Relaxed structures from a DFT study of the etch step (*O)3SnF + HF(g) + H2O(g) → (*O)2SnF2···*OH + H2O(g) (HF adding across the Sn-O back bond, with H2O as the proton's relay; Sn in place of the reacting Si atom) on α-cristobalite SiO2(101) with 4.9 single silanols per nm²

They can include metastable forms, forms that only their symmetry keeps from distorting, and reference structures, such as a clean host or a free molecule. Many lattices were held, and may come from another functional. Learned potentials proposed many of the starting structures, and made any amorphous part.

A slab (2 F, 16 H, 63 O, 31 Si and 1 Sn atoms), relaxed in r2SCAN+rVV10 with the first 40 atoms held:
113
Lattice="12.8567 0 0 -2.0524 12.6918 0 0 0 25" pbc="T T F"
H 7.08 2.814 6
H 3.353 5.987 6
H -0.375 9.16 6
H 8.755 12.333 6
H 1.73 0.184 6.474
H 10.859 3.357 6.474
H 7.132 6.53 6.474
H 3.405 9.703 6.474
O 5.86 1.102 7.332
O 2.133 4.275 7.332
O 11.262 7.448 7.332
O 7.535 10.621 7.332
Si 6.589 2.542 7.355
Si 2.862 5.715 7.355
Si -0.866 8.888 7.355
Si 8.264 12.061 7.355
Si 2.254 0.295 7.843
O 9.267 0.518 7.774
Si 11.383 3.467 7.843
O 5.539 3.691 7.774
Si 7.656 6.64 7.843
O 1.812 6.864 7.774
Si 3.929 9.813 7.843
O 10.941 10.037 7.774
O 0 2.816 7.898
O 9.129 5.989 7.898
O 5.402 9.162 7.898
O 1.675 12.335 7.898
Si 5.232 0.017 8.345
O 2.383 1.84 8.29
Si 1.505 3.19 8.345
O 11.512 5.013 8.29
Si 10.634 6.363 8.345
O 7.785 8.186 8.29
Si 6.907 9.536 8.345
O 4.058 11.358 8.29
O 7.806 2.577 8.414
O 4.078 5.75 8.414
O 0.351 8.923 8.414
O 9.481 12.096 8.414
Si 9.104 1.723 8.839
Si 1.651 8.065 8.847
O 10.409 2.672 8.871
Si 5.377 4.894 8.852
O 6.682 5.845 8.864
O 2.954 9.021 8.866
Si 10.776 11.235 8.852
O -0.775 12.189 8.865
O 1.513 3.867 9.809
O 10.693 7.02 9.813
O 6.953 10.154 9.834
O 5.265 0.617 9.852
O 5.184 4.315 10.347
O 1.451 7.468 10.33
O 10.534 10.659 10.341
O 8.918 1.16 10.356
O 9.158 5.453 11.235
O 1.68 11.697 11.239
Si 4.502 0.433 11.267
O 0.206 2.189 11.3
Si 0.908 3.65 11.287
Si 10.029 6.822 11.261
O 5.578 8.436 11.272
Si 6.303 9.887 11.284
O 3.472 1.667 11.47
O -0.152 4.814 11.64
O 9.045 8.062 11.566
O 5.268 11.081 11.596
Si 9.557 1.477 11.791
Si 1.974 7.685 11.846
Si 5.702 4.463 11.874
Si 11.079 10.844 11.854
O 10.973 0.78 12.031
O 7.196 3.854 12.03
O 3.448 7.056 12.029
O -0.331 10.149 11.991
O 9.645 3.031 12.177
O 2.095 9.259 12.198
O -1.582 12.408 12.21
Si 8.706 4.35 12.324
O 5.813 6.014 12.321
Si 1.185 10.588 12.319
Si 12.527 1.106 12.378
O 2.108 3.728 12.368
O 11.173 6.784 12.395
Si 4.986 7.401 12.38
O 7.449 9.962 12.431
O 5.494 0.536 12.55
Si 3.346 2.74 12.69
O 4.694 3.629 12.821
Si -0.343 5.955 12.791
O 0.936 6.941 12.828
Si 8.79 9.113 12.772
O 8.51 0.766 12.897
O 10.044 10.128 12.873
Sn 4.82 12.046 13.209
H 8.692 0.99 13.826
O 8.962 4.889 13.834
O 1.303 11.232 13.812
O -0.241 1.68 13.884
O 5.221 8.008 13.868
O 2.944 1.978 14.071
H 8.756 5.807 14.052
H 4.727 8.814 14.094
F 3.989 10.5 14.101
H 3.326 1.106 14.225
H 0.639 1.868 14.239
O 8.555 8.294 14.158
O -0.491 5.324 14.268
H 2.016 10.857 14.345
H 11.538 4.876 14.473
H 7.639 8.287 14.466
F 5.376 12.623 14.963

A slab (2 F, 16 H, 63 O, 31 Si and 1 Sn atoms), relaxed in r2SCAN+rVV10 with the first 40 atoms held:
113
Lattice="12.8567 0 0 -2.0524 12.6918 0 0 0 25" pbc="T T F"
H 7.08 2.814 6
H 3.353 5.987 6
H -0.375 9.16 6
H 8.755 12.333 6
H 1.73 0.184 6.474
H 10.859 3.357 6.474
H 7.132 6.53 6.474
H 3.405 9.703 6.474
O 5.86 1.102 7.332
O 2.133 4.275 7.332
O 11.262 7.448 7.332
O 7.535 10.621 7.332
Si 6.589 2.542 7.355
Si 2.862 5.715 7.355
Si -0.866 8.888 7.355
Si 8.264 12.061 7.355
Si 2.254 0.295 7.843
O 9.267 0.518 7.774
Si 11.383 3.467 7.843
O 5.539 3.691 7.774
Si 7.656 6.64 7.843
O 1.812 6.864 7.774
Si 3.929 9.813 7.843
O 10.941 10.037 7.774
O 0 2.816 7.898
O 9.129 5.989 7.898
O 5.402 9.162 7.898
O 1.675 12.335 7.898
Si 5.232 0.017 8.345
O 2.383 1.84 8.29
Si 1.505 3.19 8.345
O 11.512 5.013 8.29
Si 10.634 6.363 8.345
O 7.785 8.186 8.29
Si 6.907 9.536 8.345
O 4.058 11.358 8.29
O 7.806 2.577 8.414
O 4.078 5.75 8.414
O 0.351 8.923 8.414
O 9.481 12.096 8.414
Si 9.106 1.715 8.86
O 10.408 2.672 8.864
Si 5.378 4.894 8.853
O 6.682 5.844 8.865
Si 1.65 8.065 8.859
O 2.953 9.023 8.867
Si 10.778 11.239 8.853
O -0.767 12.188 8.868
O 5.244 0.656 9.83
O 1.557 3.852 9.811
O 10.681 7.008 9.82
O 6.876 10.18 9.822
O 8.918 1.151 10.368
O 5.188 4.311 10.353
O 1.453 7.509 10.363
O 10.56 10.69 10.355
O 0.151 2.143 11.2
Si 0.886 3.583 11.246
O 9.105 5.446 11.218
Si 4.61 0.418 11.28
Si 9.998 6.797 11.261
O 5.66 8.339 11.252
Si 6.284 9.836 11.283
O 1.995 11.628 11.451
O 3.501 1.542 11.598
O -0.168 4.753 11.579
O 9.048 8.048 11.593
O 5.154 10.901 11.742
Si 9.468 1.455 11.873
Si 5.684 4.456 11.89
Si 1.955 7.654 11.902
Si -1.751 10.889 11.869
O -0.263 10.279 11.974
O 10.916 0.777 12.088
O 9.663 3.048 12.09
O 7.168 3.82 12.074
O 3.444 7.052 12.055
H 6.361 1.501 12.261
Si 8.699 4.323 12.315
O 7.504 10.003 12.337
O -1.616 12.448 12.273
O 5.856 0.675 12.372
Si 12.462 1.135 12.355
O 2.059 3.627 12.367
O 5.775 5.981 12.377
O 11.158 6.739 12.389
Si 4.985 7.396 12.397
O 2.044 9.194 12.378
Si 1.239 10.586 12.463
Si 3.318 2.691 12.74
Si -0.384 5.862 12.743
O 4.675 3.572 12.807
O 0.913 6.826 12.828
Si 8.804 9.144 12.762
O 10.095 10.117 12.866
O 8.41 0.922 12.962
Sn 5.318 12.004 13.336
O -0.188 1.864 13.8
O 8.877 4.935 13.811
O 5.079 8.123 13.837
O 1.218 11.238 13.944
O -0.739 5.124 14.148
H 0.699 1.787 14.181
O 2.93 1.995 14.157
H 9.772 4.886 14.176
H 5.946 8.305 14.222
O 8.428 8.423 14.164
H -0.409 4.225 14.274
H 3.272 1.114 14.351
H 8.82 7.567 14.364
H 2.092 11.312 14.366
F 3.781 11.814 14.501
F 6.448 11.217 14.66

A slab (2 F, 16 H, 63 O, 31 Si and 1 Sn atoms), relaxed in r2SCAN+rVV10 with the first 40 atoms held:
113
Lattice="12.8567 0 0 -2.0524 12.6918 0 0 0 25" pbc="T T F"
H 7.08 2.814 6
H 3.353 5.987 6
H -0.375 9.16 6
H 8.755 12.333 6
H 1.73 0.184 6.474
H 10.859 3.357 6.474
H 7.132 6.53 6.474
H 3.405 9.703 6.474
O 5.86 1.102 7.332
O 2.133 4.275 7.332
O 11.262 7.448 7.332
O 7.535 10.621 7.332
Si 6.589 2.542 7.355
Si 2.862 5.715 7.355
Si -0.866 8.888 7.355
Si 8.264 12.061 7.355
Si 2.254 0.294 7.843
O 9.266 0.518 7.774
Si 11.383 3.467 7.843
O 5.539 3.691 7.774
Si 7.656 6.64 7.843
O 1.812 6.864 7.774
Si 3.929 9.813 7.843
O 10.942 10.037 7.774
O 0 2.816 7.898
O 9.129 5.989 7.898
O 5.402 9.162 7.898
O 1.675 12.335 7.898
Si 5.232 0.017 8.345
O 2.383 1.84 8.29
Si 1.505 3.19 8.345
O 11.512 5.013 8.29
Si 10.634 6.363 8.345
O 7.785 8.186 8.29
Si 6.907 9.536 8.345
O 4.058 11.358 8.29
O 7.806 2.577 8.414
O 4.078 5.75 8.414
O 0.351 8.923 8.414
O 9.48 12.096 8.414
Si 9.106 1.721 8.839
Si 1.649 8.065 8.848
Si 10.778 11.237 8.847
O 10.409 2.673 8.87
Si 5.378 4.893 8.854
O 6.681 5.847 8.865
O 2.954 9.019 8.868
O -0.774 12.191 8.866
O 1.548 3.881 9.801
O 10.649 7.029 9.815
O 6.95 10.147 9.837
O 5.26 0.617 9.853
O 8.943 1.133 10.35
O 5.198 4.304 10.347
O 1.427 7.471 10.331
O 10.545 10.662 10.335
O 0.167 2.203 11.216
Si 4.504 0.43 11.271
Si 0.9 3.648 11.252
O 9.143 5.48 11.279
Si 9.997 6.857 11.277
O 5.545 8.464 11.294
Si 6.297 9.901 11.292
O 1.698 11.686 11.254
O 3.46 1.658 11.47
O -0.154 4.819 11.59
O 9.03 8.098 11.623
O 5.277 11.117 11.584
Si 9.57 1.49 11.781
Si 1.956 7.67 11.848
Si 11.09 10.877 11.842
Si 5.697 4.473 11.881
O 3.428 7.037 12.008
O -0.332 10.167 12.004
O 10.983 0.805 12.085
O 9.658 3.054 12.096
O 7.185 3.863 12.078
O 2.077 9.239 12.219
O -1.548 12.448 12.165
Si 12.551 1.136 12.339
Si 8.7 4.351 12.348
O 5.793 6.025 12.305
Si 1.189 10.584 12.336
O 2.062 3.695 12.379
O 11.18 6.824 12.376
Si 4.959 7.405 12.383
O 7.434 9.982 12.445
O 5.493 0.552 12.554
Si 3.332 2.736 12.682
Si -0.374 5.944 12.742
O 4.664 3.644 12.811
O 0.924 6.905 12.833
Si 8.798 9.179 12.816
O 8.509 0.808 12.892
O 10.034 10.218 12.865
Sn 4.836 12.071 13.205
H 8.678 1.052 13.819
O -0.094 1.764 13.82
O 1.311 11.219 13.83
O 8.852 4.858 13.874
O 5.157 7.979 13.884
H 0.821 1.753 14.146
O 2.934 1.976 14.071
H 4.718 8.817 14.101
F 4.001 10.524 14.093
H 9.734 5.1 14.187
O -0.749 5.241 14.158
H 3.384 1.145 14.265
O 8.68 8.501 14.274
H 2.055 10.872 14.34
H -0.295 4.427 14.402
H 7.86 8.044 14.487
F 5.362 12.672 14.959

A slab (2 F, 16 H, 63 O, 31 Si and 1 Sn atoms), relaxed in r2SCAN+rVV10 with the first 40 atoms held:
113
Lattice="12.8567 0 0 -2.0524 12.6918 0 0 0 25" pbc="T T F"
H 7.08 2.814 6
H 3.353 5.987 6
H -0.375 9.16 6
H 8.755 12.333 6
H 1.73 0.184 6.474
H 10.859 3.357 6.474
H 7.132 6.53 6.474
H 3.405 9.703 6.474
O 5.86 1.102 7.332
O 2.133 4.275 7.332
O 11.262 7.448 7.332
O 7.535 10.621 7.332
Si 6.589 2.542 7.355
Si 2.862 5.715 7.355
Si -0.866 8.888 7.355
Si 8.264 12.061 7.355
Si 2.254 0.295 7.843
O 9.267 0.518 7.774
Si 11.383 3.467 7.843
O 5.539 3.691 7.774
Si 7.656 6.64 7.843
O 1.812 6.864 7.774
Si 3.929 9.813 7.843
O 10.941 10.037 7.774
O 0 2.816 7.898
O 9.129 5.989 7.898
O 5.402 9.162 7.898
O 1.675 12.335 7.898
Si 5.232 0.017 8.345
O 2.383 1.84 8.29
Si 1.505 3.19 8.345
O 11.512 5.013 8.29
Si 10.634 6.363 8.345
O 7.785 8.186 8.29
Si 6.907 9.536 8.345
O 4.058 11.358 8.29
O 7.806 2.577 8.414
O 4.078 5.75 8.414
O 0.351 8.923 8.414
O 9.481 12.096 8.414
Si 9.106 1.721 8.838
Si 1.648 8.064 8.849
Si 10.778 11.237 8.847
O 10.409 2.674 8.87
Si 5.378 4.893 8.854
O 6.681 5.846 8.864
O 2.954 9.018 8.867
O -0.774 12.191 8.865
O 1.552 3.879 9.8
O 10.645 7.025 9.818
O 6.95 10.145 9.837
O 5.259 0.615 9.854
O 8.941 1.132 10.347
O 5.197 4.305 10.348
O 1.424 7.473 10.332
O 10.543 10.668 10.336
O 0.164 2.199 11.207
Si 0.898 3.643 11.248
Si 4.505 0.425 11.272
O 9.134 5.481 11.284
Si 9.995 6.853 11.283
O 5.549 8.457 11.293
Si 6.297 9.896 11.29
O 1.707 11.676 11.256
O 3.456 1.649 11.472
O -0.158 4.814 11.578
O 9.032 8.096 11.632
O 5.272 11.108 11.582
Si 9.568 1.489 11.778
Si 11.088 10.881 11.844
Si 5.693 4.468 11.883
Si 1.951 7.665 11.851
O 3.425 7.035 12.006
O -0.334 10.169 12.002
O 10.981 0.805 12.084
O 9.657 3.055 12.087
O 7.181 3.859 12.08
O 2.068 9.231 12.233
O -1.549 12.45 12.174
Si 12.549 1.139 12.337
Si 8.696 4.347 12.349
O 5.786 6.021 12.313
Si 1.186 10.58 12.34
O 2.057 3.688 12.377
O 11.178 6.813 12.382
Si 4.955 7.402 12.384
O 7.433 9.982 12.444
O 5.496 0.551 12.554
Si 3.327 2.729 12.683
Si -0.376 5.929 12.74
O 4.659 3.636 12.81
O 0.922 6.892 12.832
Si 8.796 9.182 12.82
O 8.506 0.808 12.888
O 10.033 10.221 12.866
Sn 4.837 12.067 13.201
H 8.686 1.033 13.817
O -0.099 1.779 13.815
O 1.298 11.221 13.833
O 8.85 4.844 13.877
O 5.149 7.984 13.883
H 0.815 1.762 14.145
O 2.925 1.968 14.07
H 4.702 8.817 14.1
F 3.981 10.532 14.088
H 9.731 5.091 14.189
O -0.738 5.208 14.15
H 3.358 1.125 14.252
O 8.674 8.515 14.282
H 2.052 10.889 14.339
H -0.314 4.368 14.358
H 7.847 8.07 14.499
F 5.395 12.642 14.954
